Relaxed surfaces of Rb2CeS3 (C2/m)

Miller indices refer to the conventional cell with roughly a = 7.5 Å, b = 13.0 Å, c = 8.1 Å, beta = 108.3°. A slab's termination, or an adsorbate's site, needn't be the most stable one. Unless it was free, the lattice is the bulk crystal's, which may come from another functional.

A (10-1) slab (8 Ce, 16 Rb and 24 S atoms), relaxed in r2SCAN+rVV10:
48
Lattice="9.0301 0 0 0 12.8064 0 0 0 25.9591" pbc="T T F"
Rb 4.503 0 7.948
Rb 9.006 0 8.072
S 2.525 2.569 8.093
S 6.099 6.403 8.132
S 2.525 10.237 8.093
Rb 8.949 4.468 8.287
Rb 8.949 8.339 8.287
S 2.648 6.403 8.445
Ce 4.382 4.293 8.599
Ce 4.382 8.514 8.599
S 6.46 2.505 8.718
S 6.46 10.301 8.718
S 8.287 0 11.25
S 4.472 4.003 11.24
S 4.472 8.804 11.24
S 4.824 0 11.332
Rb 2.021 1.913 11.365
Ce 6.548 2.135 11.418
Rb 6.588 6.403 11.432
Ce 6.548 10.671 11.418
Rb 2.021 10.893 11.365
Rb 1.971 6.403 11.545
S 8.596 3.954 11.792
S 8.596 8.853 11.792
S 6.505 2.45 14.168
S 6.505 10.357 14.168
Rb 4.1 0 14.414
Rb 8.513 0 14.527
Ce 8.553 4.268 14.541
Ce 8.553 8.539 14.541
Rb 4.05 4.49 14.594
S 1.247 6.403 14.628
Rb 4.05 8.316 14.594
S 1.599 2.401 14.719
S 6.814 6.403 14.709
S 1.599 10.406 14.719
S 8.641 3.898 17.241
S 8.641 8.908 17.241
Ce 1.689 2.11 17.36
Ce 1.689 10.696 17.36
S 3.423 0 17.514
Rb 6.152 1.935 17.672
Rb 6.152 10.871 17.672
S 9.002 0 17.827
S 3.546 3.834 17.867
Rb 6.095 6.403 17.887
S 3.546 8.972 17.867
Rb 1.567 6.403 18.011

A (131) slab (8 Ce, 16 Rb and 24 S atoms), relaxed in r2SCAN+rVV10:
48
Lattice="9.9885 0 0 4.5319 11.6267 0 0 0 25.9241" pbc="T T F"
Rb 6.835 0.874 7.989
S 7.473 4.011 8.075
S 2.609 5.983 8.081
Rb 7.461 10.534 8.085
S 14.245 10.979 8.051
Rb 10.799 2.822 8.196
Rb 9.135 6.703 8.254
S 5.771 7.459 8.423
Ce 13.286 8.625 8.528
Ce 5.067 4.819 8.587
S 3.96 2.307 8.716
S 10.67 9.43 8.706
S 5.145 4.515 11.226
S 13.054 8.826 11.166
Rb 9.979 0.002 11.347
Rb 8.286 3.807 11.32
S 7.941 10.886 11.284
S 6.579 0.744 11.416
Ce 4.095 1.925 11.417
Rb 12.181 5.774 11.368
Ce 10.421 9.704 11.421
Rb 6.269 7.878 11.558
S 1.479 2.732 11.753
S 9.354 7.173 11.761
S 3.955 2.211 14.171
S 10.599 9.396 14.163
Rb 3.696 8.69 14.366
Ce 1.338 3.017 14.507
S 8.842 4.198 14.508
Ce 9.533 6.865 14.503
Rb 7.136 1.136 14.604
Rb 5.443 4.941 14.577
S 12.013 5.683 14.64
Rb 7.772 10.795 14.556
S 0.288 0.427 14.698
S 6.899 7.743 14.758
S 1.473 2.635 17.208
S 9.283 7.139 17.218
Ce 0.366 0.124 17.337
Ce 6.667 7.944 17.396
S 4.194 9.11 17.502
Rb 4.623 2.12 17.728
Rb 10.818 9.866 17.67
S 7.949 0.931 17.85
Rb 2.504 6.035 17.839
S 7.356 10.586 17.843
Rb 8.587 4.069 17.935
S 5.708 5.59 17.874

A (110) slab (8 Ce, 16 Rb and 24 S atoms), relaxed in r2SCAN+rVV10:
48
Lattice="7.9712 0 0 2.3263 14.6179 0 0 0 28.2497" pbc="T T F"
Rb 6.383 9.092 7.871
S 7.665 12.454 8.11
S 7.176 6.011 8.567
Rb 1.023 3.333 8.861
Rb 2.046 10.416 8.936
S 2.881 0.579 9.939
S 4.103 7.919 9.851
Ce 5.296 5.463 10.209
Ce 6.306 12.742 10.215
Rb 10.064 14.506 10.272
S 6.15 2.921 10.681
S 7.273 10.175 10.834
Rb 1.199 7.211 11.016
S 4.013 11.583 11.179
S 2.987 4.352 11.27
Ce 3.983 1.886 12.048
Ce 5.11 9.169 12.085
S 7.593 13.996 12.205
S 6.303 6.678 12.339
Rb 7.907 3.815 13.239
Rb 9.142 11.191 13.191
S 1.852 1.341 13.718
S 2.988 8.595 13.71
Rb 5.151 12.954 14.035
Rb 3.983 5.574 14.215
S 4.957 2.569 14.531
S 6.146 9.933 14.54
Rb 6.872 0.095 15.01
Rb 7.963 7.338 15.059
S 2.832 11.85 15.911
S 1.541 4.532 16.045
Ce 2.825 2.025 16.202
Ce 4.025 9.359 16.165
S 6.147 14.176 16.98
S 5.121 6.945 17.071
Rb 7.936 11.318 17.234
S 1.861 8.354 17.416
S 0.658 0.989 17.569
Rb 7.041 4.022 17.977
Ce 2.828 5.786 18.035
Ce 3.839 13.065 18.041
S 3.927 3.332 18.311
S 5.031 10.609 18.399
Rb 7.089 8.112 19.314
Rb 5.785 0.577 19.388
S 9.93 12.518 19.683
S 1.47 6.075 20.14
Rb 2.752 9.436 20.378

A (021) slab (12 Ce, 24 Rb and 36 S atoms), relaxed in r2SCAN+rVV10:
72
Lattice="9.9885 0 0 -1.8024 14.7348 0 0 0 30.5661" pbc="T T F"
Rb -0.616 13.519 7.79
Rb 4.556 8.334 8.75
S 8.531 0.083 8.937
Rb 5.496 0.962 8.858
S 1.107 9.379 8.912
S 2.053 1.681 8.956
S 7.617 7.465 8.988
Ce 9.655 2.369 9.841
S 6.246 10.994 9.848
S 7.16 3.566 9.885
Ce 8.738 9.707 9.867
Rb 3.616 4.097 10.403
Rb 2.764 11.465 10.556
S 0.307 4.812 10.817
S -0.606 12.263 10.805
Ce 7.773 5.921 11.153
Ce 6.847 13.302 11.196
S 5.115 6.49 11.801
Rb 1.952 7.645 11.79
S 4.224 13.903 11.846
Rb 2.854 0.325 11.904
S 9.71 1.003 12.119
S 8.842 8.351 12.142
Rb 6.772 2.113 12.801
Rb 5.869 9.437 12.777
S 3.89 3.172 13.719
S 7.583 5.029 13.777
S 3.017 10.544 13.755
S 6.692 12.368 13.783
Rb 0.786 3.909 13.867
Rb -0.097 11.244 13.851
Ce 4.986 5.618 14.442
Ce 4.096 12.976 14.482
S 2.511 6.751 14.874
S 1.611 14.097 14.902
Rb 0 0 15.283
Rb -0.901 7.367 15.283
S 6.575 0.637 15.664
S 5.675 7.984 15.692
Ce 4.09 1.759 16.084
Ce 3.2 9.117 16.124
Rb 8.283 3.491 16.715
Rb 7.4 10.825 16.699
S 1.495 2.367 16.783
S 5.169 4.19 16.811
S 0.603 9.706 16.789
S 4.296 11.563 16.847
Rb 2.317 5.298 17.789
Rb 1.415 12.622 17.765
S -0.656 6.383 18.424
S -1.524 13.732 18.447
S 3.962 0.831 18.721
Rb 5.332 14.41 18.662
Rb 6.234 7.09 18.776
S 3.071 8.245 18.765
Ce 1.339 1.433 19.37
Ce 0.413 8.813 19.413
S 7.879 9.923 19.749
S 8.793 2.471 19.761
Rb 5.422 3.269 20.01
Rb 4.57 10.637 20.163
S 1.941 3.741 20.718
Ce -0.552 5.027 20.699
S 1.026 11.169 20.681
Ce -1.469 12.365 20.726
S 0.569 7.27 21.578
S 6.133 13.054 21.61
S -0.345 14.652 21.629
S 7.079 5.356 21.654
Rb 2.69 13.772 21.708
Rb 3.63 6.401 21.816
Rb 8.802 1.216 22.776
